Relaxed crystal structures

NiCuAuSe (I4/mmm), relaxed in r2SCAN+rVV10:
{"group": "I4/mmm", "cell": {"a": 3.122, "c": 25.964}, "sites": [["Ni", "4e", 0, 0, 0.1049], ["Cu", "4e", 0, 0, 0.3397], ["Au", "4e", 0, 0, 0.2145], ["Se", "4e", 0, 0, 0.4324]]}

NiCuAuSe (Cmcm), relaxed in r2SCAN+rVV10:
{"group": "Cmcm", "cell": {"a": 3.634, "b": 20.509, "c": 3.701}, "sites": [["Cu", "4c", 0, 0.0422, 0.25], ["Au", "4c", 0, 0.4459, 0.25], ["Ni", "4c", 0.5, 0.2489, 0.25], ["Se", "4c", 0, 0.6789, -0.25]]}

NiCuAuSe (Immm), relaxed in r2SCAN+rVV10:
{"group": "Immm", "cell": {"a": 3.532, "b": 5.497, "c": 25.427}, "sites": [["Au", "2a", 0, 0, 0], ["Au", "2d", 0.5, 0, 0.5], ["Cu", "8l", 0, 0.2353, 0.4418], ["Au", "4i", 0, 0, 0.1077], ["Ni", "8l", 0, 0.2621, 0.1906], ["Se", "4i", 0, 0, 0.3566], ["Se", "4j", 0.5, 0, 0.2264]]}

NiCuAuSe (Immm), relaxed in r2SCAN+rVV10:
{"group": "Immm", "cell": {"a": 3.627, "b": 5.53, "c": 121.356}, "sites": [["Au", "2a", 0, 0, 0], ["Au", "2d", 0.5, 0, 0.5], ["Au", "4i", 0, 0, 0.0234], ["Au", "4i", 0, 0, 0.0468], ["Au", "4i", 0, 0, 0.0702], ["Au", "4i", 0, 0, 0.0934], ["Au", "4j", 0.5, 0, 0.4766], ["Au", "4j", 0.5, 0, 0.4533], ["Au", "4j", 0.5, 0, 0.4298], ["Au", "4j", 0.5, 0, 0.406], ["Au", "4i", 0, 0, 0.1158], ["Cu", "8l", 0, 0.2502, 0.4883], ["Cu", "8l", 0, 0.2502, 0.4649], ["Cu", "8l", 0, 0.2497, 0.4414], ["Cu", "8l", 0, 0.2462, 0.4179], ["Cu", "8l", 0, 0.2373, 0.3943], ["Ni", "8l", 0, 0.2606, 0.1329], ["Ni", "8l", 0, 0.2518, 0.3415], ["Ni", "8l", 0, 0.2501, 0.1846], ["Ni", "8l", 0, 0.2501, 0.2892], ["Ni", "8l", 0, 0.2501, 0.2369], ["Se", "4i", 0, 0, 0.3767], ["Se", "4j", 0.5, 0, 0.1407], ["Se", "4j", 0.5, 0, 0.35], ["Se", "4i", 0, 0, 0.1672], ["Se", "4i", 0, 0, 0.3241], ["Se", "4j", 0.5, 0, 0.1933], ["Se", "4j", 0.5, 0, 0.298], ["Se", "4i", 0, 0, 0.2195], ["Se", "4i", 0, 0, 0.2718], ["Se", "4j", 0.5, 0, 0.2457]]}

NiCuAuSe (Pm), relaxed in r2SCAN+rVV10:
{"group": "Pm", "cell": {"a": 6.31, "b": 3.476, "c": 10.979, "beta": 92.64}, "sites": [["Ni", "1a", 0, 0, 0], ["Ni", "1b", 0.5215, 0.5, 0.0015], ["Se", "1a", 0.7004, 0, 0.1288], ["Se", "1b", 0.195, 0.5, 0.1235], ["Se", "1a", 0.3086, 0, 0.887], ["Se", "1b", 0.8337, 0.5, 0.8786], ["Ni", "1a", 0.0509, 0, 0.2381], ["Cu", "1b", 0.7565, 0.5, 0.2928], ["Au", "1a", 0.4368, 0, 0.3441], ["Cu", "1b", 0.1439, 0.5, 0.4032], ["Au", "1a", 0.8522, 0, 0.4632], ["Cu", "1b", 0.543, 0.5, 0.5181], ["Au", "1a", 0.2441, 0, 0.5839], ["Cu", "1b", -0.0351, 0.5, 0.6576], ["Au", "1a", 0.6585, 0, 0.6878], ["Ni", "1b", 0.3615, 0.5, 0.7545]]}

NiCuAuSe (Pmm2), relaxed in r2SCAN+rVV10:
{"group": "Pmm2", "cell": {"a": 3.504, "b": 5.502, "c": 12.557}, "sites": [["Ni", "2g", 0, 0.242, 0], ["Se", "1c", 0.5, 0, 0.0826], ["Se", "1b", 0, 0.5, 0.157], ["Ni", "2h", 0.5, 0.255, 0.2496], ["Se", "1a", 0, 0, 0.3317], ["Se", "1d", 0.5, 0.5, 0.4172], ["Cu", "2g", 0, 0.2422, 0.51], ["Au", "1d", 0.5, 0.5, 0.643], ["Au", "1c", 0.5, 0, 0.6293], ["Cu", "2g", 0, 0.2545, 0.7548], ["Au", "1c", 0.5, 0, 0.8609], ["Au", "1d", 0.5, 0.5, 0.8856]]}

NiCuAuSe (Immm), relaxed in r2SCAN+rVV10:
{"group": "Immm", "cell": {"a": 3.482, "b": 5.464, "c": 26.017}, "sites": [["Cu", "2a", 0, 0, 0], ["Cu", "2d", 0.5, 0, 0.5], ["Au", "8l", 0, 0.2494, 0.4426], ["Cu", "4i", 0, 0, 0.1119], ["Ni", "8l", 0, 0.2549, 0.1912], ["Se", "4i", 0, 0, 0.3509], ["Se", "4j", 0.5, 0, 0.226]]}

NiCuAuSe (Cmmm), relaxed in r2SCAN+rVV10:
{"group": "Cmmm", "cell": {"a": 5.475, "b": 13.762, "c": 3.375}, "sites": [["Ni", "4e", 0.25, 0.25, 0], ["Cu", "4h", 0.2781, 0, 0.5], ["Au", "4i", 0, 0.0966, 0], ["Se", "4j", 0, 0.3331, 0.5]]}

NiCuAuSe (P21/m), relaxed in r2SCAN+rVV10:
{"group": "P2_1/m", "cell": {"a": 5.891, "b": 3.484, "c": 24.024, "beta": 95.06}, "sites": [["Ni", "2e", 0.0136, 0.25, 0.2398], ["Ni", "2e", 0.5704, 0.25, 0.2404], ["Ni", "2e", 0.7027, 0.25, 0.8923], ["Ni", "2e", 0.7799, 0.25, 0.0028], ["Cu", "2e", 0.1579, 0.25, 0.5832], ["Cu", "2e", 0.1911, 0.25, 0.6977], ["Cu", "2e", 0.6021, 0.25, 0.4708], ["Cu", "2e", 0.6364, 0.25, 0.5837], ["Au", "2e", 0.0778, 0.25, 0.3564], ["Au", "2e", 0.1384, 0.25, 0.4722], ["Au", "2e", 0.5837, 0.25, 0.3588], ["Au", "2e", 0.6909, 0.25, 0.7119], ["Se", "2e", 0.0701, 0.25, 0.9394], ["Se", "2e", 0.222, 0.25, 0.7992], ["Se", "2e", 0.2681, 0.25, 0.1721], ["Se", "2e", 0.4431, 0.25, 0.0546]]}

NiCuAuSe (Immm), no spin, relaxed in r2SCAN+rVV10:
{"group": "Immm", "cell": {"a": 3.575, "b": 5.452, "c": 121.751}, "sites": [["Au", "2a", 0, 0, 0], ["Au", "2d", 0.5, 0, 0.5], ["Au", "4i", 0, 0, 0.024], ["Au", "4i", 0, 0, 0.0479], ["Au", "4i", 0, 0, 0.0718], ["Au", "4i", 0, 0, 0.0954], ["Au", "4j", 0.5, 0, 0.476], ["Au", "4j", 0.5, 0, 0.4521], ["Au", "4j", 0.5, 0, 0.4283], ["Au", "4j", 0.5, 0, 0.4042], ["Au", "4i", 0, 0, 0.1179], ["Cu", "8l", 0, 0.2499, 0.488], ["Cu", "8l", 0, 0.2502, 0.4641], ["Cu", "8l", 0, 0.2504, 0.4402], ["Cu", "8l", 0, 0.2468, 0.4163], ["Cu", "8l", 0, 0.2356, 0.3922], ["Ni", "8l", 0, 0.2599, 0.1351], ["Ni", "8l", 0, 0.2517, 0.3399], ["Ni", "8l", 0, 0.2502, 0.1859], ["Ni", "8l", 0, 0.25, 0.2885], ["Ni", "8l", 0, 0.25, 0.2372], ["Se", "4i", 0, 0, 0.3744], ["Se", "4j", 0.5, 0, 0.1427], ["Se", "4j", 0.5, 0, 0.3481], ["Se", "4i", 0, 0, 0.1688], ["Se", "4i", 0, 0, 0.3227], ["Se", "4j", 0.5, 0, 0.1944], ["Se", "4j", 0.5, 0, 0.297], ["Se", "4i", 0, 0, 0.2201], ["Se", "4i", 0, 0, 0.2714], ["Se", "4j", 0.5, 0, 0.2457]]}
